Relaxed structures from a DFT study of SiH2 adsorbed on Rh(111)

They can include metastable forms and reference structures, such as a clean host or a free molecule. Learned potentials proposed many of the starting structures, and made any amorphous part.

A slab (H2Rh64Si), relaxed in rev-vdW-DF2 with the first 32 atoms held:
67
Lattice="10.7803 0 0 -5.3901 9.336 0 0 0 22.5" pbc="T T F"
Rh 0 1.556 6
Rh 2.695 1.556 6
Rh 5.39 1.556 6
Rh 8.085 1.556 6
Rh -1.347 3.89 6
Rh 1.347 3.89 6
Rh 4.043 3.89 6
Rh 6.738 3.89 6
Rh -2.695 6.224 6
Rh 0 6.224 6
Rh 2.695 6.224 6
Rh 5.39 6.224 6
Rh -4.043 8.558 6
Rh -1.348 8.558 6
Rh 1.348 8.558 6
Rh 4.043 8.558 6
Rh 1.347 0.778 8.2
Rh 4.043 0.778 8.2
Rh 6.738 0.778 8.2
Rh 9.433 0.778 8.2
Rh 0 3.112 8.2
Rh 2.695 3.112 8.2
Rh 5.39 3.112 8.2
Rh 8.085 3.112 8.2
Rh -1.347 5.446 8.2
Rh 1.347 5.446 8.2
Rh 4.043 5.446 8.2
Rh 6.738 5.446 8.2
Rh -2.695 7.78 8.2
Rh 0 7.78 8.2
Rh 2.695 7.78 8.2
Rh 5.39 7.78 8.2
Rh 0.003 0.009 10.377
Rh 2.679 0.007 10.363
Rh 5.385 0.004 10.361
Rh 8.085 0.006 10.371
Rh -1.341 2.341 10.376
Rh 1.338 2.337 10.379
Rh 4.031 2.343 10.362
Rh 6.736 2.334 10.361
Rh -2.693 4.668 10.361
Rh -0.004 4.66 10.373
Rh 2.687 4.657 10.375
Rh 5.38 4.669 10.364
Rh -4.048 7.009 10.365
Rh -1.351 7.003 10.36
Rh 1.344 7.002 10.364
Rh 4.035 7.005 10.36
Rh 5.395 1.56 12.527
Rh 4.055 3.903 12.535
Rh 6.73 3.896 12.524
Rh -2.717 6.237 12.524
Rh 2.701 6.24 12.525
Rh 5.383 6.226 12.524
Rh -4.037 8.537 12.537
Rh -1.347 8.55 12.526
Rh 1.33 8.557 12.529
Rh -0.039 1.528 12.626
Rh 2.772 1.514 12.58
Rh 8.039 1.576 12.559
Rh -1.404 3.913 12.56
Rh 1.36 3.945 12.645
Rh -0.016 6.271 12.558
Rh 4.032 8.523 12.552
H -0.012 4.733 13.543
H 9.371 0.756 13.561
Si 1.425 2.279 14.266

A slab (H2Rh64Si), relaxed in rev-vdW-DF2 with the first 32 atoms held:
67
Lattice="10.7803 0 0 -5.3901 9.336 0 0 0 22.5" pbc="T T F"
Rh 0 1.556 6
Rh 2.695 1.556 6
Rh 5.39 1.556 6
Rh 8.085 1.556 6
Rh -1.347 3.89 6
Rh 1.347 3.89 6
Rh 4.043 3.89 6
Rh 6.738 3.89 6
Rh -2.695 6.224 6
Rh 0 6.224 6
Rh 2.695 6.224 6
Rh 5.39 6.224 6
Rh -4.043 8.558 6
Rh -1.348 8.558 6
Rh 1.348 8.558 6
Rh 4.043 8.558 6
Rh 1.347 0.778 8.2
Rh 4.043 0.778 8.2
Rh 6.738 0.778 8.2
Rh 9.433 0.778 8.2
Rh 0 3.112 8.2
Rh 2.695 3.112 8.2
Rh 5.39 3.112 8.2
Rh 8.085 3.112 8.2
Rh -1.347 5.446 8.2
Rh 1.347 5.446 8.2
Rh 4.043 5.446 8.2
Rh 6.738 5.446 8.2
Rh -2.695 7.78 8.2
Rh 0 7.78 8.2
Rh 2.695 7.78 8.2
Rh 5.39 7.78 8.2
Rh 2.687 0.001 10.37
Rh 5.393 0.007 10.367
Rh 8.083 0.001 10.383
Rh 10.768 0.003 10.374
Rh 1.336 2.332 10.369
Rh 4.045 2.333 10.37
Rh 6.733 2.328 10.367
Rh 9.431 2.325 10.367
Rh -0.006 4.672 10.365
Rh 2.691 4.678 10.369
Rh 5.386 4.675 10.37
Rh 8.08 4.67 10.365
Rh -1.352 7.006 10.365
Rh 1.354 7.008 10.367
Rh 4.034 7.011 10.374
Rh 6.728 7.008 10.369
Rh 0.008 1.586 12.537
Rh 2.684 1.564 12.531
Rh 5.361 1.573 12.539
Rh -1.353 3.902 12.534
Rh 1.341 3.894 12.528
Rh 4.031 3.896 12.531
Rh 6.728 3.904 12.533
Rh -2.691 6.221 12.531
Rh -0.014 6.223 12.534
Rh 2.673 6.202 12.537
Rh -1.365 8.559 12.533
Rh 8.072 1.639 12.593
Rh 5.389 6.195 12.558
Rh 1.269 8.528 12.593
Rh 4.067 8.544 12.634
Rh -4.018 8.574 12.557
H 5.378 7.787 13.591
Si 8.028 0.033 14.239
H 8.018 0.039 15.74

A slab (H2Rh64Si), relaxed in rev-vdW-DF2 with the first 32 atoms held:
67
Lattice="10.7803 0 0 -5.3901 9.336 0 0 0 22.5" pbc="T T F"
Rh 0 1.556 6
Rh 2.695 1.556 6
Rh 5.39 1.556 6
Rh 8.085 1.556 6
Rh -1.347 3.89 6
Rh 1.347 3.89 6
Rh 4.043 3.89 6
Rh 6.738 3.89 6
Rh -2.695 6.224 6
Rh 0 6.224 6
Rh 2.695 6.224 6
Rh 5.39 6.224 6
Rh -4.043 8.558 6
Rh -1.348 8.558 6
Rh 1.348 8.558 6
Rh 4.043 8.558 6
Rh 1.347 0.778 8.2
Rh 4.043 0.778 8.2
Rh 6.738 0.778 8.2
Rh 9.433 0.778 8.2
Rh 0 3.112 8.2
Rh 2.695 3.112 8.2
Rh 5.39 3.112 8.2
Rh 8.085 3.112 8.2
Rh -1.347 5.446 8.2
Rh 1.347 5.446 8.2
Rh 4.043 5.446 8.2
Rh 6.738 5.446 8.2
Rh -2.695 7.78 8.2
Rh 0 7.78 8.2
Rh 2.695 7.78 8.2
Rh 5.39 7.78 8.2
Rh 5.386 9.328 10.342
Rh 2.684 0.013 10.366
Rh 5.384 0.007 10.363
Rh 8.085 0.013 10.366
Rh -1.341 2.347 10.386
Rh 1.331 2.348 10.386
Rh 4.028 2.342 10.367
Rh 6.741 2.34 10.367
Rh -0.006 4.663 10.387
Rh 2.69 4.672 10.365
Rh 5.385 4.672 10.369
Rh 8.079 4.673 10.364
Rh -4.044 7.003 10.366
Rh -1.347 6.999 10.364
Rh 1.339 7 10.365
Rh 4.035 7.004 10.367
Rh 2.716 1.549 12.539
Rh 5.384 1.566 12.527
Rh 8.052 1.55 12.537
Rh 4.045 3.901 12.532
Rh 6.719 3.9 12.531
Rh -2.714 6.249 12.53
Rh 2.698 6.244 12.528
Rh 5.381 6.24 12.531
Rh -0.01 6.28 12.53
Rh -4.054 8.571 12.526
Rh -1.358 8.57 12.526
Rh 1.343 8.57 12.527
Rh 4.04 8.573 12.524
Rh -0.003 1.531 12.593
Rh -1.397 3.935 12.658
Rh 1.378 3.928 12.653
H -1.443 4.202 14.278
H 1.406 4.217 14.267
Si -0.016 2.996 14.371
